Relaxed structures: F-43m CdTe(110) on F-43m BP(110)

1 cell of CdTe(110) on 2 of BP(110), with [1-10] along [001]; the film is strained by −1.9% and −1.9% in the plane and +2.0% along its normal. The learned potential PET-MAD placed the film on the substrate, for up to three pairs of terminations. DFT then relaxed up to 6 Å on each side of the interface, with the rest of the substrate held and the rest of the film rigid, and the same atoms of each slab alone.

The interface (28 B, 10 Cd, 28 P and 10 Te atoms), relaxed in r2SCAN+rVV10:
76
Lattice="0 4.527 0 -6.4021 0 0 0 0 57.6" pbc="T T F"
P -3.201 1.087 6.505
P 0 1.087 6.505
B -4.801 2.029 6.975
B -1.599 2.029 6.975
B -3.201 0.004 8.223
B 0 0.004 8.223
P -4.801 3.427 8.246
P -1.6 3.427 8.246
P -6.401 1.128 9.843
P -3.2 1.128 9.843
B -4.801 2.262 9.856
B -1.599 2.262 9.856
B -3.201 0 11.45
B 0 0 11.45
P -4.802 3.395 11.45
P -1.601 3.395 11.45
P -3.201 1.132 13.05
P 0 1.132 13.05
B -4.802 2.264 13.05
B -1.601 2.264 13.05
B -3.201 0 14.651
B 0 0 14.651
P -4.802 3.395 14.651
P -1.601 3.395 14.651
P -3.201 1.132 16.251
P 0 1.132 16.251
B -4.802 2.264 16.251
B -1.601 2.264 16.251
B -3.201 0 17.852
B 0 0 17.852
P -4.802 3.395 17.852
P -1.601 3.395 17.852
P -3.201 1.132 19.452
P 0 1.132 19.452
B -4.802 2.264 19.452
B -1.601 2.264 19.452
B -3.201 0 21.053
B 0 0 21.053
P -4.802 3.395 21.053
P -1.601 3.395 21.053
P -3.201 1.137 22.651
P 0 1.131 22.664
B -4.805 2.267 22.654
B -1.597 2.265 22.652
B -3.202 4.513 24.238
B -6.399 0.004 24.276
P -4.808 3.397 24.259
P -1.593 3.393 24.257
P -3.217 1.172 25.831
B -1.595 2.237 25.839
P -6.387 1.135 25.909
B -4.802 2.276 25.856
B -3.254 4.305 27.093
P -1.628 3.392 27.437
B -6.376 4.447 27.432
P -4.787 3.313 27.572
Te -0.08 0.653 29.72
Cd -1.754 2.851 29.909
Cd -4.91 0.447 32.027
Te -3.307 2.726 32.155
Te -0.022 0.516 34.422
Cd -1.678 2.78 34.423
Cd -4.879 0.516 36.778
Te -3.224 2.779 36.777
Te -0.022 0.516 39.132
Cd -1.678 2.78 39.132
Cd -4.879 0.516 41.487
Te -3.224 2.779 41.486
Te -0.022 0.516 43.841
Cd -1.678 2.78 43.842
Cd -4.879 0.516 46.197
Te -3.224 2.779 46.196
Te -0.093 0.53 48.487
Cd -1.769 2.795 48.647
Cd -4.409 0.532 50.29
Te -3.068 2.795 51.127

The strained slab of F-43m CdTe(110) alone (10 Cd and 10 Te atoms), relaxed in r2SCAN+rVV10:
20
Lattice="0 4.527 0 -6.4021 0 0 0 0 35.84" pbc="T T F"
Te -6.256 0.55 7.102
Cd -1.195 2.815 7.94
Cd -4.957 0.551 9.583
Te -3.282 2.813 9.743
Te -0.011 0.538 12.033
Cd -1.666 2.801 12.033
Cd -4.867 0.538 14.388
Te -3.212 2.801 14.387
Te -0.011 0.538 16.742
Cd -1.666 2.801 16.743
Cd -4.867 0.538 19.098
Te -3.212 2.801 19.097
Te -0.011 0.538 21.452
Cd -1.666 2.801 21.453
Cd -4.867 0.538 23.807
Te -3.212 2.801 23.807
Te -0.082 0.552 26.097
Cd -1.758 2.817 26.257
Cd -4.397 0.554 27.901
Te -3.057 2.817 28.738
